Relaxed surfaces of BeAu2O4 (I41/amd)

Miller indices refer to the conventional cell with roughly a = 5.7 Å, c = 9.2 Å. A slab's termination, or an adsorbate's site, needn't be the most stable one. Unless it was free, the lattice is the bulk crystal's, which may come from another functional.

A (001) slab (24 Au, 12 Be and 48 O atoms), relaxed in r2SCAN+rVV10 with the first 38 atoms held:
84
Lattice="7.8429 0 0 0 7.8429 0 0 0 30.458" pbc="T T F"
O 3.883 1.999 11.706
O 1.999 3.883 11.706
O 7.804 5.921 11.706
O 5.921 7.804 11.706
Be 4.902 0.98 12.523
Be 0.98 4.902 12.523
O 5.921 1.999 13.339
O 7.804 3.883 13.339
O 1.999 5.921 13.339
O 3.883 7.804 13.339
Au 1.961 0 13.876
Au 0 1.961 13.876
Au 5.882 3.921 13.876
Au 3.921 5.882 13.876
O 0.039 0.039 14.413
O 1.922 1.922 14.413
O 3.96 3.96 14.413
O 5.843 5.843 14.413
Be 2.941 2.941 15.229
Be 6.863 6.863 15.229
O 5.843 0.039 16.045
O 3.96 1.922 16.045
O 1.922 3.96 16.045
O 0.039 5.843 16.045
Au 3.921 0 16.582
Au 5.882 1.961 16.582
Au 0 3.921 16.582
Au 1.961 5.882 16.582
O 7.804 1.999 17.119
O 5.921 3.883 17.119
O 3.883 5.921 17.119
O 1.999 7.804 17.119
Be 0.98 0.98 17.935
Be 4.902 4.902 17.935
O 1.999 1.999 18.752
O 3.883 3.883 18.752
O 5.921 5.921 18.752
O 7.804 7.804 18.752
O 2.077 2.077 7.948
O 7.727 7.727 7.948
O 3.968 3.968 7.991
O 5.836 5.836 7.991
Au 3.955 2.002 8.422
Au 2.002 3.955 8.422
Au 7.802 5.849 8.422
Au 5.849 7.802 8.422
Be 4.902 4.902 8.84
O 3.879 0.077 8.872
O 5.925 1.884 8.872
O 0.077 3.879 8.872
O 1.884 5.925 8.872
Be 7.016 2.787 9.582
Be 2.787 7.016 9.582
O 5.75 4.054 10.215
O 4.054 5.75 10.215
O 1.931 0.03 10.667
O 0.03 1.931 10.667
Au 3.915 3.915 11.094
Au 5.889 5.889 11.094
Au 0.001 0.001 11.163
Au 1.96 1.96 11.163
Au 1.96 3.922 19.295
Au 0.001 5.882 19.295
Au 3.915 1.967 19.364
Au 5.889 7.836 19.364
O 0.03 3.952 19.791
O 1.931 5.852 19.791
O 4.054 0.132 20.243
O 5.75 1.828 20.243
Be 7.016 3.095 20.876
Be 2.787 6.709 20.876
Be 4.902 0.98 21.618
O 0.077 2.003 21.586
O 5.925 3.998 21.586
O 3.879 5.805 21.586
O 1.884 7.8 21.586
Au 7.802 0.033 22.036
Au 2.002 1.927 22.036
Au 3.955 3.88 22.036
Au 5.849 5.923 22.036
O 5.836 0.047 22.467
O 3.968 1.914 22.467
O 2.077 3.805 22.51
O 7.727 5.998 22.51
